Relaxed crystal structures

Mg4Ti3TaN8 (R-3m), relaxed in r2SCAN:
{"group": "R-3m", "cell": {"a": 6.079, "c": 14.908}, "sites": [["Ta", "3a", 0, 0, 0], ["Ti", "9d", 0.5, 0, 0.5], ["Mg", "3b", 0, 0, 0.5], ["Mg", "9e", 0.5, 0, 0], ["N", "6c", 0, 0, 0.2432], ["N", "18h", 0.5075, 0.4925, 0.2482]]}

Mg3AlHfTi3N8 (R-3m), relaxed in r2SCAN:
{"group": "R-3m", "cell": {"a": 6.03, "c": 14.984}, "sites": [["Hf", "3a", 0, 0, 0], ["Ti", "9d", 0.5, 0, 0.5], ["Al", "3b", 0, 0, 0.5], ["Mg", "9e", 0.5, 0, 0], ["N", "6c", 0, 0, 0.243], ["N", "18h", 0.4993, 0.5007, 0.2449]]}

Mg3AlHfTi3N8 (R-3m), relaxed in PBEsol:
{"group": "R-3m", "cell": {"a": 6.009, "c": 14.944}, "sites": [["Hf", "3a", 0, 0, 0], ["Ti", "9d", 0.5, 0, 0.5], ["Al", "3b", 0, 0, 0.5], ["Mg", "9e", 0.5, 0, 0], ["N", "6c", 0, 0, 0.2427], ["N", "18h", 0.4995, 0.5005, 0.2448]]}

Sr3LaTi4N8 (P4mm), relaxed in r2SCAN:
{"group": "P4mm", "cell": {"a": 5.484, "c": 7.644}, "sites": [["La", "1a", 0, 0, 0.851], ["Sr", "1b", 0.5, 0.5, 0.8513], ["Sr", "2c", 0.5, 0, 0.1763], ["Ti", "1a", 0, 0, 0.4213], ["Ti", "1b", 0.5, 0.5, 0.4259], ["Ti", "2c", 0.5, 0, 0.5932], ["N", "1a", 0, 0, 0.1723], ["N", "1b", 0.5, 0.5, 0.1869], ["N", "2c", 0.5, 0, 0.8377], ["N", "4d", 0.2481, 0.2481, 0.5097]]}

Li8Ti3TaN8 (P-3m1), relaxed in r2SCAN:
{"group": "P-3m1", "cell": {"a": 6.158, "c": 5.412}, "sites": [["Ta", "1a", 0, 0, 0], ["Ti", "3e", 0.5, 0, 0], ["N", "6i", 0.1658, 0.8342, 0.217], ["N", "2d", "1/3", "2/3", 0.7874], ["Li", "6i", 0.1693, 0.8307, 0.6262], ["Li", "2d", "1/3", "2/3", 0.3659]]}

Ca3LaTi4N8 (Cmm2), relaxed in r2SCAN:
{"group": "Cmm2", "cell": {"a": 8.057, "b": 7.083, "c": 7.522}, "sites": [["La", "2a", 0, 0, 0.838], ["Ca", "2b", 0, 0.5, 0.8416], ["Ca", "4c", 0.25, 0.25, 0.1506], ["Ti", "2a", 0, 0, 0.4045], ["Ti", "2b", 0, 0.5, 0.4029], ["Ti", "4c", 0.25, 0.25, 0.5769], ["N", "2a", 0, 0, 0.1544], ["N", "2b", 0, 0.5, 0.157], ["N", "4c", 0.25, 0.25, 0.8287], ["N", "4d", 0.2501, 0, 0.4462], ["N", "4e", 0, 0.2479, 0.5376]]}

Ca2LaTi3N6 (Pmmn), relaxed in r2SCAN:
{"group": "Pmmn", "origin": 2, "cell": {"a": 4.061, "b": 10.522, "c": 7.547}, "sites": [["La", "2a", 0.25, 0.25, 0.8436], ["Ca", "4e", 0.25, 0.5853, 0.8433], ["Ti", "2a", 0.25, 0.25, 0.4106], ["Ti", "4e", 0.25, 0.5828, 0.417], ["N", "2a", 0.25, 0.25, 0.16], ["N", "4e", 0.25, 0.5861, 0.1657], ["N", "2b", 0.25, 0.75, 0.5599], ["N", "4e", 0.25, 0.4147, 0.5479]]}

Sr3LaTi4N8 (P21/m), relaxed in r2SCAN:
{"group": "P2_1/m", "cell": {"a": 14.835, "b": 4.034, "c": 7.661, "beta": 90.05}, "sites": [["La", "2e", 0.313, 0.25, 0.8375], ["Sr", "2e", 0.0615, 0.25, 0.8354], ["Sr", "2e", 0.5627, 0.25, 0.8383], ["Sr", "2e", 0.8127, 0.25, 0.8389], ["Ti", "2e", 0.0631, 0.25, 0.4165], ["Ti", "2e", 0.3138, 0.25, 0.4061], ["Ti", "2e", 0.5636, 0.25, 0.4225], ["Ti", "2e", 0.8096, 0.25, 0.4221], ["N", "2e", 0.0618, 0.25, 0.1764], ["N", "2e", 0.3148, 0.25, 0.158], ["N", "2e", 0.5704, 0.25, 0.1779], ["N", "2e", 0.8029, 0.25, 0.1777], ["N", "2e", 0.1918, 0.25, 0.5256], ["N", "2e", 0.436, 0.25, 0.5254], ["N", "2e", 0.6865, 0.25, 0.5489], ["N", "2e", 0.9359, 0.25, 0.5186]]}
